Relaxed structures from a DFT study of P on N's site in Si3N4 (P63/m)

They can include metastable forms and reference structures, such as a clean host or a free molecule. Learned potentials proposed many of the starting structures, and made any amorphous part.

A periodic cell (N95PSi72), relaxed in r2SCAN:
168
Lattice="0 -13.173 0 11.4081 -6.5865 0 -3.8027 6.5865 11.6245" pbc="T T T"
N 8.61 -15.301 0.734
Si 5.387 -14.687 0.733
Si 10.027 -14.319 0.731
N 5.208 -12.958 0.728
N 1.361 -11.226 0.725
N 8.991 -11.217 0.727
Si -0.219 -10.51 0.726
Si 7.418 -10.491 0.725
N -0.034 -8.797 0.727
N 7.735 -8.793 0.722
Si 1.566 -8.161 0.727
P 4.542 -8.063 0.728
Si 9.308 -8.102 0.72
Si 6.569 -7.565 0.726
N 1.419 -6.424 0.728
N 9.006 -6.383 0.724
N 5.208 -4.621 0.728
Si 3.61 -3.934 0.729
N 1.041 -2.202 0.718
N 3.807 -2.21 0.73
Si 2.429 -1.168 0.722
N 10.391 -17.591 2.181
Si 7.817 -15.809 2.181
N 6.223 -15.133 2.182
N 2.392 -13.39 2.173
N 10.008 -13.379 2.19
Si 5.187 -12.01 2.181
Si 2.192 -11.668 2.182
Si 9.828 -11.659 2.181
N 3.791 -10.994 2.207
N 6.579 -10.967 2.169
N 2.281 -8.682 2.245
N 10.09 -8.544 2.186
Si 1.395 -5.464 2.179
Si 8.983 -5.422 2.188
Si 6.055 -5.023 2.198
N 0.017 -4.41 2.175
N 2.795 -4.434 2.179
N 7.634 -4.344 2.176
Si 0.247 -2.699 2.175
Si 3.915 -9.281 2.328
N 6.423 -6.71 2.25
N 8.6 -15.321 3.64
Si 5.393 -14.688 3.636
Si 10.005 -14.32 3.646
N 5.218 -12.961 3.632
N 1.357 -11.223 3.638
N 8.982 -11.201 3.626
Si -0.224 -10.509 3.641
Si 7.398 -10.492 3.629
N 7.618 -8.781 3.624
Si 9.212 -8.1 3.622
Si 6.245 -7.729 3.646
N 1.407 -6.398 3.643
N 9.042 -6.376 3.636
N 5.183 -4.614 3.637
Si 3.594 -3.918 3.633
N 1.042 -2.195 3.626
N 3.806 -2.2 3.631
Si 2.429 -1.159 3.628
N -0.053 -8.792 3.681
N 4.808 -8.73 3.71
Si 1.53 -8.128 3.675
Si 5.18 -12.011 5.085
Si 2.206 -11.654 5.087
N 3.797 -10.968 5.099
N 6.584 -10.994 5.077
Si 3.998 -9.247 5.143
N 2.401 -8.569 5.116
N -1.416 -6.784 5.095
N 6.201 -6.788 5.104
Si 1.381 -5.437 5.089
Si 8.987 -5.433 5.088
Si -1.594 -5.062 5.085
Si 6.016 -5.067 5.093
N 0 -4.393 5.079
N 2.787 -4.419 5.086
N 7.606 -4.39 5.082
Si 0.212 -2.679 5.064
Si 7.808 -2.673 5.086
N -1.372 -1.975 5.072
N 6.224 -1.971 5.087
N 2.403 -0.204 5.075
N -1.025 2.173 5.098
N 8.621 -15.348 6.534
N 5.207 -12.967 6.533
N 1.37 -11.206 6.54
N 8.975 -11.198 6.534
Si -0.215 -10.5 6.546
Si 7.389 -10.495 6.532
N 7.595 -8.78 6.52
Si 9.186 -8.108 6.516
Si -1.387 -7.74 6.541
N 1.404 -6.379 6.548
N 9.01 -6.384 6.536
N 5.178 -4.61 6.542
Si 3.592 -3.913 6.539
N 1.017 -2.168 6.503
N 3.8 -2.197 6.537
Si 5.391 -1.519 6.538
Si 2.423 -1.153 6.524
N -0.011 -8.783 6.559
N 4.812 -8.751 6.579
Si 1.577 -8.105 6.563
Si 6.218 -7.737 6.551
Si 0.198 -2.66 7.938
Si 5.183 -12.019 7.985
N 3.801 -10.977 8.003
N 6.579 -10.999 7.978
Si 4 -9.259 8.018
N 2.416 -8.56 8.008
N -1.408 -6.79 7.992
N 6.192 -6.781 7.996
Si 1.378 -5.423 7.995
Si -1.598 -5.066 7.987
Si 6.014 -5.061 7.994
N -0.006 -4.381 7.982
N 2.785 -4.408 7.995
N 7.607 -4.394 7.99
Si 7.82 -2.679 7.985
N -1.4 -1.984 7.964
N 6.236 -1.971 7.986
N 2.404 -0.204 7.972
Si -2.421 1.148 7.992
Si 2.211 1.516 7.988
N -1.018 2.166 7.999
Si 7.381 -10.509 9.435
N 7.552 -8.792 9.398
Si -1.377 -7.745 9.44
Si 6.202 -7.733 9.442
N 1.414 -6.374 9.449
N -2.446 -4.635 9.436
Si 3.597 -3.906 9.445
N 3.818 -2.195 9.443
N 1.007 -2.144 9.371
Si -2.273 -1.542 9.404
Si 5.413 -1.514 9.44
Si 2.445 -1.144 9.43
N -2.396 0.188 9.438
N 5.241 0.21 9.436
N 1.378 1.97 9.444
Si -0.21 2.669 9.45
N -2.763 4.391 9.43
N 0.001 -8.786 9.455
N 4.797 -8.733 9.458
Si 1.586 -8.1 9.456
N 5.181 -4.613 9.452
Si 0.112 -2.695 10.752
N -1.521 -2.096 10.834
N 2.621 -0.124 10.826
Si 5.18 -12.009 10.885
N 6.588 -11.005 10.895
N 3.831 -10.931 10.906
Si 4.013 -9.222 10.913
N 2.419 -8.547 10.908
N -1.413 -6.804 10.896
N 6.206 -6.791 10.898
Si 1.384 -5.423 10.899
Si -1.611 -5.081 10.892
Si 6.026 -5.072 10.898
N -0.012 -4.408 10.873
N 2.777 -4.38 10.906
N 7.623 -4.41 10.897
N 6.288 -1.957 10.877
Si -2.408 1.122 10.901
Si 2.251 1.563 10.882
N -1.008 2.152 10.903
Si -3.556 3.888 10.883

A periodic cell (N191PSi144, charge +2), relaxed in r2SCAN:
336
Lattice="7.6054 -13.173 5.8123 -7.6054 -13.173 -5.8123 15.2108 0 -5.8123" pbc="T T T"
N 6.588 -10.993 -9.479
N 10.029 -8.557 -9.479
N 10.386 -17.588 -9.448
Si 7.814 -15.855 -9.444
N 6.23 -15.153 -9.442
N 2.386 -13.387 -9.448
N 9.988 -13.376 -9.449
Si 5.16 -12.036 -9.446
Si 9.835 -11.658 -9.44
N 7.605 -8.782 -8.12
Si 11.171 -17.057 -7.997
N 3.804 -15.366 -7.998
N 8.622 -15.351 -7.994
N 11.393 -15.348 -7.992
Si 5.397 -14.695 -7.99
Si 2.42 -14.331 -7.992
Si 10.01 -14.317 -7.989
N 5.228 -12.963 -7.992
N 8.984 -11.192 -8.005
Si 7.401 -10.502 -8.011
Si 9.197 -8.098 -8.011
N 6.593 -10.979 -6.556
N 10.014 -8.56 -6.557
N 6.208 -6.806 -6.556
N 14.188 -24.417 -6.507
Si 11.539 -22.468 -6.534
N 9.986 -21.744 -6.529
N 6.187 -19.961 -6.54
N 13.589 -19.838 -6.507
Si 8.985 -18.603 -6.539
Si 6.014 -18.235 -6.542
Si 13.585 -18.105 -6.523
N 2.789 -17.575 -6.54
N 7.606 -17.563 -6.541
N 10.389 -17.579 -6.537
Si 0.218 -15.847 -6.537
Si 7.814 -15.848 -6.539
N -1.371 -15.154 -6.536
N 6.235 -15.136 -6.539
N 13.824 -15.132 -6.539
N -5.177 -13.411 -6.529
N 2.4 -13.373 -6.545
N 9.977 -13.366 -6.542
Si -2.379 -12.042 -6.541
Si 5.193 -12.01 -6.541
Si 12.783 -12.011 -6.542
Si 2.219 -11.651 -6.542
Si 9.811 -11.645 -6.538
N -1.004 -10.992 -6.539
N 3.812 -10.973 -6.546
N 11.4 -10.971 -6.546
N 14.184 -10.994 -6.545
Si 4.022 -9.26 -6.538
Si 11.607 -9.257 -6.541
N 2.449 -8.544 -6.542
N 13.793 -6.791 -6.539
Si 8.982 -5.439 -6.538
Si 13.62 -5.067 -6.539
N 10.389 -4.435 -6.542
N 13.832 -1.972 -6.537
N 15.21 -21.955 -5.571
Si 15.003 -23.813 -5.127
N 7.595 -21.954 -5.074
N 12.418 -21.972 -5.105
Si 9.176 -21.273 -5.075
Si 6.223 -20.908 -5.09
Si 13.704 -20.846 -5.127
N 9.01 -19.55 -5.084
N 5.181 -17.78 -5.089
N 12.778 -17.701 -5.058
Si 3.61 -17.056 -5.1
Si 11.17 -17.051 -5.077
N -3.799 -15.377 -5.074
N 1.024 -15.332 -5.087
N 3.815 -15.345 -5.097
N 8.622 -15.349 -5.088
N 11.391 -15.343 -5.09
Si -2.208 -14.701 -5.086
Si 5.407 -14.676 -5.087
Si 12.987 -14.679 -5.084
Si -5.179 -14.349 -5.075
Si 2.43 -14.314 -5.089
Si 10.009 -14.312 -5.087
N -2.379 -12.975 -5.086
N 5.231 -12.95 -5.087
N 12.806 -12.958 -5.088
N 1.388 -11.198 -5.088
N 8.975 -11.198 -5.086
Si -0.193 -10.493 -5.084
Si 7.395 -10.495 -5.088
Si 14.983 -10.497 -5.089
N 0.03 -8.78 -5.09
N 4.828 -8.76 -5.086
N 7.605 -8.782 -5.109
N 12.402 -8.753 -5.087
N 15.184 -8.782 -5.097
Si 1.614 -8.099 -5.087
Si 9.193 -8.107 -5.088
Si 6.226 -7.744 -5.088
Si 13.808 -7.738 -5.087
N 9.012 -6.387 -5.086
N 12.784 -4.617 -5.088
Si 11.192 -3.935 -5.087
N 11.394 -2.222 -5.09
Si 12.984 -1.56 -5.077
N 13.804 -19.968 -3.666
Si 1.405 -18.533 -3.658
Si 9.804 -24.84 -3.636
N 6.592 -24.171 -3.628
N 11.401 -24.157 -3.641
Si 4.079 -22.47 -3.64
Si 11.604 -22.448 -3.627
N 2.511 -21.687 -3.624
N 10.04 -21.722 -3.637
N 6.193 -19.96 -3.636
N -1.488 -19.913 -3.624
Si 8.98 -18.599 -3.632
Si 16.586 -18.585 -3.627
Si -1.594 -18.164 -3.64
Si 6.011 -18.233 -3.635
Si 13.615 -18.21 -3.634
N 7.601 -17.56 -3.633
N 10.38 -17.578 -3.63
N 15.208 -17.554 -3.641
N 17.997 -17.594 -3.637
N 0.007 -17.534 -3.63
N 2.798 -17.529 -3.647
Si 0.216 -15.81 -3.632
Si 7.815 -15.844 -3.633
Si 15.415 -15.83 -3.636
N -1.377 -15.137 -3.628
N 6.236 -15.13 -3.633
N 13.832 -15.132 -3.636
N 2.406 -13.366 -3.635
N 9.986 -13.373 -3.631
N 17.6 -13.383 -3.628
Si -2.404 -12.021 -3.636
Si 5.191 -12.004 -3.632
Si 12.777 -12.015 -3.633
Si 9.807 -11.652 -3.63
Si 17.386 -11.666 -3.632
Si 2.219 -11.644 -3.632
N -3.794 -10.98 -3.641
N -1.008 -10.999 -3.636
N 3.809 -10.968 -3.63
N 6.59 -10.978 -3.628
N 11.396 -10.976 -3.63
N 14.175 -10.992 -3.635
Si -3.565 -9.272 -3.634
Si 4.019 -9.254 -3.63
Si 11.602 -9.261 -3.632
N 10.015 -8.563 -3.628
N 17.584 -8.57 -3.647
N 2.438 -8.548 -3.631
N -1.401 -6.787 -3.63
N 6.21 -6.804 -3.628
N 13.787 -6.793 -3.633
Si 1.383 -5.433 -3.633
Si 8.989 -5.44 -3.63
Si 16.587 -5.436 -3.635
Si 6.021 -5.08 -3.632
Si 13.616 -5.068 -3.633
N 2.791 -4.422 -3.633
N 7.609 -4.402 -3.63
N 10.391 -4.424 -3.631
N 15.209 -4.396 -3.633
Si 7.819 -2.686 -3.632
N 6.234 -1.987 -3.635
N 8.988 -24.375 -2.182
Si 7.409 -23.666 -2.181
N 4.886 -21.969 -2.19
N 7.63 -21.952 -2.179
N 12.433 -21.943 -2.193
Si 9.214 -21.27 -2.177
Si 1.931 -21.077 -2.153
Si 6.261 -20.905 -2.184
Si 13.822 -20.918 -2.198
Si -1.726 -20.72 -2.153
N 9.012 -19.551 -2.182
N 16.609 -19.555 -2.193
N 1.508 -19.44 -2.186
N 5.173 -17.79 -2.179
N 12.778 -17.806 -2.18
N -2.431 -17.715 -2.19
Si 3.607 -17.055 -2.182
Si 11.193 -17.086 -2.178
Si 18.801 -17.104 -2.177
N 8.627 -15.352 -2.181
N 11.409 -15.371 -2.186
N 16.226 -15.356 -2.182
N 19.003 -15.391 -2.179
N 1.023 -15.319 -2.179
N 3.816 -15.344 -2.177
Si -2.223 -14.682 -2.181
Si 5.408 -14.673 -2.18
Si 12.998 -14.69 -2.18
Si 2.434 -14.308 -2.181
Si 10.026 -14.331 -2.185
Si 17.628 -14.343 -2.181
N -2.399 -12.96 -2.182
N 12.81 -12.966 -2.18
N 5.229 -12.948 -2.177
N 1.378 -11.197 -2.18
N 8.974 -11.206 -2.172
N 16.558 -11.213 -2.179
Si -0.208 -10.498 -2.18
Si 7.395 -10.497 -2.167
Si 14.976 -10.497 -2.181
N -0.004 -8.781 -2.186
N 4.821 -8.755 -2.172
N 12.401 -8.756 -2.177
N 15.183 -8.782 -2.177
N -2.797 -8.749 -2.18
N 19.883 -8.733 -2.186
Si 1.588 -8.104 -2.185
Si 9.195 -8.106 -2.167
Si 16.769 -8.107 -2.182
Si -1.381 -7.737 -2.178
Si 6.224 -7.742 -2.167
Si 13.806 -7.738 -2.18
N 1.404 -6.381 -2.181
N 9.02 -6.384 -2.172
N 16.623 -6.383 -2.179
N 5.185 -4.64 -2.177
N 12.784 -4.612 -2.181
Si 3.601 -3.934 -2.18
Si 11.2 -3.91 -2.185
N 3.816 -2.219 -2.177
N 8.627 -2.182 -2.18
Si 5.405 -1.541 -2.181
N 7.605 -8.782 -2.137
P -0.001 -21.955 -1.607
Si 2.28 -24.878 -0.722
N 3.84 -24.164 -0.729
Si 4.146 -22.472 -0.711
N 2.643 -21.609 -0.695
N 6.199 -19.967 -0.725
Si 8.986 -18.603 -0.727
Si 1.391 -18.519 -0.722
Si 13.62 -18.251 -0.729
Si 6.015 -18.239 -0.727
N 7.605 -17.565 -0.729
N 10.392 -17.591 -0.727
N 15.209 -17.574 -0.734
N -0.007 -17.524 -0.729
N 2.794 -17.536 -0.717
Si 15.418 -15.856 -0.729
Si 0.21 -15.798 -0.729
Si 7.819 -15.85 -0.729
N 13.837 -15.151 -0.733
N 6.237 -15.137 -0.728
N 2.401 -13.369 -0.723
N 10.003 -13.387 -0.727
N 17.6 -13.394 -0.727
Si 20.294 -12.115 -0.711
Si 5.181 -12.007 -0.724
Si 12.785 -12.024 -0.725
Si 9.815 -11.666 -0.729
Si 17.379 -11.678 -0.729
Si 2.207 -11.647 -0.725
N 3.8 -10.968 -0.719
N 6.59 -10.979 -0.698
N 11.401 -10.983 -0.719
N 14.179 -10.995 -0.723
N 18.982 -11.003 -0.729
Si 4.002 -9.254 -0.729
Si 11.61 -9.268 -0.724
N 2.417 -8.556 -0.727
N 10.015 -8.562 -0.698
N 6.21 -6.804 -0.698
Si 1.377 -5.433 -0.729
Si 8.997 -5.425 -0.729
Si 6.024 -5.07 -0.724
N -0.001 -4.39 -0.729
N 2.785 -4.42 -0.728
N 7.613 -4.393 -0.719
Si 0.209 -2.676 -0.727
N 1.41 -24.364 0.707
Si 1.713 -21.205 0.685
Si 6.267 -20.907 0.736
N 9.014 -19.552 0.725
N 1.381 -19.528 0.707
N 5.182 -17.788 0.728
N 12.787 -17.815 0.726
Si 3.607 -17.07 0.737
Si 11.205 -17.104 0.726
N 3.807 -15.36 0.739
N 8.629 -15.357 0.724
N 11.421 -15.391 0.716
N 16.226 -15.362 0.724
N 1.017 -15.332 0.727
Si 5.4 -14.695 0.722
Si 13.007 -14.707 0.723
Si 10.042 -14.358 0.712
Si 2.427 -14.32 0.726
Si 17.627 -14.345 0.728
N 5.189 -12.974 0.716
N 12.828 -12.98 0.725
N 1.358 -11.206 0.725
N 8.992 -11.21 0.741
N 16.571 -11.212 0.727
Si 14.991 -10.496 0.726
N 4.808 -8.769 0.741
N 12.443 -8.778 0.716
Si 1.558 -8.104 0.712
N 1.399 -6.381 0.723
N 9.014 -6.366 0.741
N 5.183 -4.593 0.716
Si 3.586 -3.915 0.722
N 1.017 -2.18 0.728
N 4.899 -21.974 0.754
N 20.349 -13.015 0.755
Si 7.406 -10.517 0.758
Si 9.207 -8.086 0.758
Si 6.201 -7.742 0.758
N 7.605 -8.782 0.912
Si 6.021 -18.237 2.181
N 7.61 -17.562 2.18
Si 7.822 -15.849 2.177
N 6.235 -15.143 2.177
N 10.038 -13.418 2.165
Si 5.119 -12.057 2.173
Si 12.818 -12.042 2.18
Si 9.865 -11.71 2.154
N 6.581 -11.091 2.188
N 3.773 -10.986 2.182
N 11.43 -10.998 2.182
Si 3.939 -9.275 2.154
N 5.18 -17.789 3.631
N 8.624 -15.344 3.634
Si 5.383 -14.729 3.628
Si 10.044 -14.356 3.63
N 5.149 -13.006 3.623
N 12.84 -12.986 3.633
N 9.029 -11.346 3.626
Si 7.399 -10.894 3.659

A periodic cell (N191PSi144), relaxed in r2SCAN:
336
Lattice="7.6054 -13.173 5.8123 -7.6054 -13.173 -5.8123 15.2108 0 -5.8123" pbc="T T T"
N 10.397 -17.571 -9.444
Si 7.823 -15.842 -9.445
N 6.235 -15.145 -9.445
N 2.388 -13.39 -9.445
N 10 -13.377 -9.443
Si 5.165 -12.033 -9.443
Si 9.793 -11.658 -9.44
N 6.568 -11.017 -9.44
N 9.876 -8.684 -9.384
Si 11.207 -17.075 -7.991
N 3.805 -15.379 -7.993
N 11.419 -15.359 -7.991
N 8.63 -15.342 -7.991
Si 5.396 -14.703 -7.991
Si 2.424 -14.339 -7.992
Si 10.034 -14.323 -7.99
N 5.199 -12.981 -7.989
N 8.956 -11.22 -7.983
Si 7.369 -10.515 -7.984
Si 9.126 -8.131 -7.953
N 7.544 -8.797 -7.947
N 12.411 -8.719 -7.921
N 2.469 -8.543 -6.551
N 14.171 -24.19 -6.543
Si 11.592 -22.447 -6.54
N 10.013 -21.738 -6.54
N 6.207 -19.955 -6.546
N 13.772 -19.974 -6.542
Si 8.999 -18.6 -6.54
Si 6.025 -18.232 -6.541
Si 13.621 -18.247 -6.54
N 2.79 -17.598 -6.538
N 7.617 -17.559 -6.538
N 10.398 -17.575 -6.539
Si 0.212 -15.849 -6.538
Si 7.825 -15.842 -6.538
N -1.364 -15.125 -6.537
N 6.235 -15.148 -6.538
N 13.85 -15.142 -6.54
N -5.201 -13.371 -6.534
N 2.395 -13.393 -6.538
N 10.011 -13.373 -6.539
Si -2.421 -11.997 -6.538
Si 5.175 -12.038 -6.534
Si 12.787 -12.006 -6.538
Si 2.204 -11.671 -6.538
Si 9.809 -11.65 -6.535
N 3.795 -10.996 -6.537
N 6.572 -11.016 -6.528
N 11.402 -10.964 -6.529
N 14.186 -10.981 -6.541
N -1.035 -10.948 -6.529
Si 4.028 -9.286 -6.544
Si 11.605 -9.242 -6.49
N 10.004 -8.571 -6.516
N 6.169 -6.794 -6.536
N 13.82 -6.783 -6.521
Si 8.987 -5.442 -6.538
Si 13.637 -5.062 -6.533
N 10.399 -4.432 -6.541
N 13.84 -1.97 -6.54
Si 14.972 -23.692 -5.086
N 15.155 -21.978 -5.085
N 7.598 -21.95 -5.088
N 12.397 -21.947 -5.09
Si 9.189 -21.276 -5.086
Si 6.223 -20.904 -5.097
Si 13.794 -20.925 -5.088
N 9.03 -19.549 -5.087
N 5.19 -17.784 -5.088
N 12.792 -17.785 -5.087
Si 3.597 -17.099 -5.084
Si 11.211 -17.076 -5.088
N -3.793 -15.353 -5.082
N 1.024 -15.36 -5.085
N 3.805 -15.382 -5.083
N 11.422 -15.36 -5.088
N 8.633 -15.338 -5.086
Si -2.202 -14.675 -5.085
Si 5.397 -14.706 -5.084
Si 13.014 -14.686 -5.087
Si -5.179 -14.321 -5.084
Si 2.425 -14.341 -5.084
Si 10.04 -14.321 -5.087
N 5.204 -12.984 -5.082
N 12.824 -12.96 -5.088
N -2.387 -12.946 -5.085
N 1.369 -11.229 -5.084
N 8.971 -11.205 -5.083
Si -0.194 -10.482 -5.084
Si 7.384 -10.505 -5.082
Si 14.997 -10.493 -5.087
N 0.124 -8.784 -5.082
N 4.83 -8.788 -5.086
N 7.592 -8.787 -5.071
N 15.209 -8.777 -5.086
N 12.42 -8.743 -5.055
Si 1.697 -8.092 -5.083
Si 9.181 -8.111 -5.069
Si 6.215 -7.745 -5.083
Si 13.831 -7.734 -5.075
N 9.003 -6.386 -5.081
N 12.795 -4.611 -5.084
Si 11.203 -3.923 -5.087
N 11.41 -2.206 -5.088
Si 13 -1.527 -5.086
Si 3.994 -22.406 -3.682
N 2.389 -21.744 -3.656
N 6.215 -19.954 -3.651
Si 9.8 -24.84 -3.632
N 6.578 -24.15 -3.631
N 11.39 -24.165 -3.632
Si 11.599 -22.45 -3.637
N 10.021 -21.738 -3.636
N -1.439 -19.965 -3.636
N 13.776 -19.974 -3.633
Si 1.378 -18.614 -3.634
Si 9.008 -18.596 -3.635
Si 16.599 -18.638 -3.636
Si -1.594 -18.239 -3.634
Si 6.033 -18.233 -3.639
Si 13.624 -18.247 -3.635
N 0 -17.569 -3.634
N 2.793 -17.607 -3.63
N 7.625 -17.556 -3.629
N 10.403 -17.567 -3.635
N 15.222 -17.585 -3.637
N 18.011 -17.623 -3.635
Si 0.213 -15.854 -3.633
Si 15.43 -15.867 -3.634
Si 7.83 -15.837 -3.631
N -1.365 -15.13 -3.634
N 6.236 -15.149 -3.631
N 13.852 -15.141 -3.634
N 2.396 -13.394 -3.63
N 10.017 -13.369 -3.638
N 17.601 -13.395 -3.635
Si -2.419 -12.001 -3.63
Si 5.181 -12.034 -3.631
Si 12.787 -12.011 -3.634
Si 2.208 -11.671 -3.631
Si 17.407 -11.67 -3.635
Si 9.814 -11.648 -3.633
N -3.817 -10.985 -3.608
N -1.033 -10.95 -3.638
N 3.8 -10.994 -3.631
N 6.579 -11.008 -3.63
N 11.405 -10.97 -3.629
N 14.185 -10.986 -3.635
Si 4.038 -9.284 -3.624
Si 11.611 -9.253 -3.618
N 10.023 -8.56 -3.624
N 17.625 -8.563 -3.635
N 2.477 -8.541 -3.616
N 6.18 -6.794 -3.63
N 13.813 -6.783 -3.627
N -1.172 -6.703 -3.562
Si 1.402 -5.409 -3.623
Si 8.985 -5.433 -3.632
Si 16.604 -5.425 -3.633
Si 6.015 -5.067 -3.631
Si 13.63 -5.06 -3.631
N 2.805 -4.392 -3.634
N 7.606 -4.393 -3.631
N 10.396 -4.424 -3.633
N 15.222 -4.386 -3.633
Si 7.82 -2.678 -3.632
N 6.244 -1.954 -3.631
Si -3.695 -9.27 -3.49
N 4.801 -21.884 -2.251
N 8.966 -24.39 -2.175
Si 7.393 -23.658 -2.179
N -0.071 -21.97 -2.224
N 12.412 -21.956 -2.191
N 7.616 -21.948 -2.179
Si 1.512 -21.304 -2.218
Si 9.21 -21.267 -2.18
Si -1.43 -20.919 -2.187
Si 6.246 -20.893 -2.191
Si 13.792 -20.919 -2.177
N 1.392 -19.574 -2.188
N 16.607 -19.574 -2.172
N 9.064 -19.54 -2.184
N -2.421 -17.781 -2.179
N 5.197 -17.782 -2.183
N 12.795 -17.782 -2.182
Si 3.6 -17.104 -2.177
Si 11.214 -17.073 -2.182
Si 18.81 -17.102 -2.183
N 1.026 -15.368 -2.179
N 3.806 -15.385 -2.175
N 11.425 -15.358 -2.182
N 16.238 -15.37 -2.181
N 19.015 -15.384 -2.183
N 8.637 -15.316 -2.185
Si -2.199 -14.683 -2.178
Si 5.396 -14.703 -2.179
Si 13.016 -14.684 -2.181
Si 2.425 -14.344 -2.177
Si 10.049 -14.312 -2.184
Si 17.634 -14.343 -2.181
N -2.379 -12.955 -2.18
N 5.204 -12.981 -2.18
N 12.824 -12.959 -2.181
N 1.366 -11.217 -2.182
N 8.973 -11.203 -2.181
N 16.57 -11.218 -2.182
Si -0.208 -10.486 -2.178
Si 7.386 -10.503 -2.179
Si 14.994 -10.494 -2.181
N 0.017 -8.776 -2.178
N 4.835 -8.786 -2.169
N 7.596 -8.785 -2.179
N 15.205 -8.779 -2.182
N 12.422 -8.746 -2.179
Si 1.611 -8.093 -2.177
Si 9.184 -8.107 -2.18
Si 16.796 -8.104 -2.182
Si -1.356 -7.723 -2.167
Si 6.218 -7.744 -2.175
Si 13.83 -7.734 -2.18
N 1.459 -6.366 -2.174
N 9.003 -6.382 -2.18
N 16.632 -6.377 -2.181
N 5.185 -4.607 -2.178
N 12.792 -4.611 -2.18
Si 3.606 -3.895 -2.178
Si 11.202 -3.922 -2.18
N 3.818 -2.179 -2.179
N 8.63 -2.187 -2.178
Si 5.408 -1.5 -2.179
Si 3.907 -22.438 -0.869
N 3.788 -24.152 -0.75
N 2.267 -21.855 -0.788
N 6.433 -19.875 -0.796
Si 2.188 -24.826 -0.729
Si 1.386 -18.638 -0.724
Si 9.008 -18.584 -0.735
Si 6.073 -18.185 -0.743
Si 13.62 -18.24 -0.726
N 0.009 -17.585 -0.725
N 2.8 -17.624 -0.724
N 10.412 -17.569 -0.726
N 15.214 -17.571 -0.726
N 7.655 -17.509 -0.722
Si 0.217 -15.866 -0.727
Si 15.427 -15.856 -0.727
Si 7.843 -15.8 -0.725
N 6.238 -15.14 -0.726
N 13.851 -15.131 -0.726
N 2.393 -13.394 -0.725
N 10.026 -13.362 -0.732
N 17.598 -13.392 -0.729
Si 5.174 -12.03 -0.729
Si 12.786 -12.007 -0.729
Si 20.373 -12.031 -0.728
Si 2.202 -11.669 -0.727
Si 17.404 -11.668 -0.728
Si 9.814 -11.643 -0.73
N 3.792 -10.99 -0.728
N 6.577 -11.011 -0.73
N 11.405 -10.965 -0.731
N 14.184 -10.984 -0.728
N 18.993 -10.99 -0.727
Si 4.01 -9.275 -0.723
Si 11.609 -9.249 -0.74
N 2.43 -8.561 -0.724
N 10.019 -8.56 -0.734
N 6.18 -6.792 -0.725
Si 1.402 -5.42 -0.724
Si 8.983 -5.433 -0.728
Si 6.013 -5.065 -0.725
N 0.016 -4.382 -0.731
N 2.794 -4.387 -0.724
N 7.604 -4.391 -0.726
Si 0.22 -2.663 -0.729
N 1.35 -24.395 0.728
Si 1.544 -21.337 0.727
P 4.528 -21.21 0.727
Si 6.561 -20.732 0.727
N 1.402 -19.6 0.727
N 9.03 -19.543 0.728
N 5.223 -17.787 0.727
N 12.794 -17.778 0.728
Si 3.614 -17.119 0.726
Si 11.215 -17.067 0.726
N 1.028 -15.372 0.725
N 3.808 -15.395 0.726
N 11.427 -15.352 0.725
N 16.237 -15.363 0.727
N 8.639 -15.291 0.727
Si 5.393 -14.702 0.725
Si 13.017 -14.676 0.727
Si 2.427 -14.349 0.726
Si 10.056 -14.301 0.726
Si 17.634 -14.339 0.726
N 5.193 -12.981 0.722
N 12.821 -12.952 0.727
N 20.405 -12.978 0.727
N 1.363 -11.217 0.724
N 8.97 -11.204 0.722
N 16.569 -11.216 0.727
Si 7.38 -10.507 0.723
Si 14.993 -10.492 0.726
N 4.81 -8.776 0.731
N 7.583 -8.788 0.712
N 12.415 -8.735 0.697
Si 1.59 -8.102 0.724
Si 9.172 -8.11 0.709
Si 6.204 -7.746 0.726
N 1.426 -6.374 0.726
N 9 -6.385 0.721
N 5.182 -4.604 0.726
Si 3.601 -3.896 0.729
N 1.024 -2.168 0.727
Si 6.072 -18.186 2.197
N 7.653 -17.508 2.175
Si 7.84 -15.799 2.177
N 6.237 -15.136 2.179
N 10.029 -13.36 2.183
Si 5.165 -12.032 2.175
Si 12.784 -11.999 2.179
Si 9.81 -11.641 2.177
N 3.785 -10.99 2.177
N 6.569 -11.018 2.169
N 11.401 -10.954 2.17
Si 3.992 -9.275 2.178
N 5.196 -17.782 3.636
N 8.635 -15.315 3.637
Si 5.393 -14.699 3.632
Si 10.045 -14.31 3.635
N 5.191 -12.978 3.63
N 12.83 -12.947 3.634
N 8.954 -11.218 3.626
Si 7.365 -10.516 3.625
N 4.783 -8.77 3.633
